Relaxed structures: Fm-3m BaSe(100) on Imm2 SrSi6N8(100)

2 cells of BaSe(100) on 1 of SrSi6N8(100), with [011] along [001]; the film is strained by +2.9% and −0.8% in the plane and −0.1% along its normal. The learned potential PET-MAD placed the film on the substrate, for up to three pairs of terminations. DFT then relaxed up to 6 Å on each side of the interface, with the rest of the substrate held and the rest of the film rigid, and the same atoms of each slab alone.

The interface (12 Ba, 40 N, 12 Se, 30 Si and 5 Sr atoms), relaxed in r2SCAN+rVV10:
99
Lattice="4.8067 0 0 0 9.2684 0 0 0 51.2" pbc="T T F"
N 0.351 4.637 6.716
N 3.149 2.546 7.535
Si 4.588 3.321 7.509
Si 4.583 5.946 7.515
N 3.149 6.727 7.535
Si 2.374 3.364 8.811
Si 2.373 5.908 8.81
N 0.699 2.849 8.897
N 0.699 6.42 8.901
Sr 4.745 9.264 9.174
N 3.056 2.812 10.355
N 3.057 6.452 10.357
Si 4.763 3.138 10.503
Si 4.765 6.125 10.505
N 2.616 9.266 10.535
N 0.305 4.631 11.159
Si 2.351 1.507 11.25
Si 2.351 7.758 11.25
N 0.641 1.814 11.407
N 0.641 7.451 11.41
Si 4.715 1.177 12.845
N 3.054 1.702 12.845
Sr 2.403 4.634 12.845
N 3.054 7.567 12.845
Si 4.715 8.091 12.845
N 0.646 1.829 14.276
N 0.646 7.439 14.276
Si 2.349 1.487 14.445
Si 2.349 7.781 14.445
N 0.268 4.634 14.482
N 2.671 0 15.139
Si 4.753 3.147 15.177
Si 4.753 6.121 15.177
N 3.05 2.805 15.345
N 3.05 6.463 15.345
Sr 0 0 16.777
N 0.65 2.933 16.777
Si 2.312 3.457 16.777
Si 2.312 5.812 16.777
N 0.65 6.336 16.777
N 3.05 2.805 18.208
N 3.05 6.463 18.208
N 2.671 0 18.414
Si 4.753 3.147 18.376
Si 4.753 6.121 18.376
Si 2.349 1.487 19.108
N 0.268 4.634 19.071
Si 2.349 7.781 19.108
N 0.646 1.829 19.277
N 0.646 7.439 19.277
Si 4.715 1.177 20.708
N 3.054 1.702 20.708
Sr 2.403 4.634 20.708
N 3.054 7.567 20.708
Si 4.715 8.091 20.708
N 0.64 1.817 22.142
N 0.64 7.451 22.143
Si 2.357 1.519 22.311
Si 2.357 7.749 22.311
N 0.328 4.634 22.44
N 2.631 0 23.017
Si 4.762 3.139 23.096
Si 4.762 6.13 23.096
N 3.051 2.827 23.196
N 3.051 6.442 23.197
Sr 0.1 0 24.227
N 0.68 2.765 24.663
Si 2.325 3.385 24.729
Si 2.324 5.882 24.729
N 0.679 6.503 24.664
N 3.066 2.596 26.034
N 3.066 6.671 26.034
Si 4.665 3.083 26.206
Si 4.666 6.183 26.207
N 0.194 4.633 26.717
Ba 2.847 9.265 27.736
Ba 2.506 4.632 28.146
Se 0.467 1.975 28.179
Se 0.467 7.288 28.182
Se 2.705 9.263 31.312
Ba 0.29 2.278 31.401
Se 2.696 4.629 31.418
Ba 0.29 6.979 31.402
Se 0.292 2.311 34.668
Ba 2.695 4.628 34.668
Se 0.292 6.945 34.668
Ba 2.695 9.262 34.668
Ba 0.292 2.311 37.969
Se 2.695 4.628 37.969
Ba 0.292 6.945 37.969
Se 2.695 9.262 37.969
Ba 2.699 0 41.278
Se 0.292 2.317 41.272
Ba 2.699 4.634 41.278
Se 0.292 6.951 41.272
Ba 0.293 2.315 44.493
Se 2.696 4.633 44.517
Ba 0.293 6.949 44.493
Se 2.696 9.267 44.517

The strained slab of Fm-3m BaSe(100) alone (12 Ba and 12 Se atoms), relaxed in r2SCAN+rVV10:
24
Lattice="4.8067 0 0 0 9.2684 0 0 0 30.24" pbc="T T F"
Se 0.287 2.309 6.919
Ba 2.687 4.621 6.944
Se 0.286 6.944 6.919
Ba 2.696 9.256 6.945
Ba 0.286 2.305 10.161
Se 2.687 4.627 10.168
Ba 0.285 6.941 10.161
Se 2.691 9.262 10.168
Se 0.286 2.304 13.472
Ba 2.689 4.621 13.472
Se 0.286 6.938 13.472
Ba 2.689 9.255 13.472
Ba 0.286 2.304 16.773
Se 2.689 4.621 16.773
Ba 0.286 6.938 16.773
Se 2.689 9.255 16.773
Se 0.286 2.31 20.076
Ba 2.693 4.627 20.082
Se 0.286 6.944 20.076
Ba 2.693 9.261 20.082
Ba 0.287 2.308 23.297
Se 2.69 4.626 23.321
Ba 0.287 6.942 23.297
Se 2.69 9.26 23.321
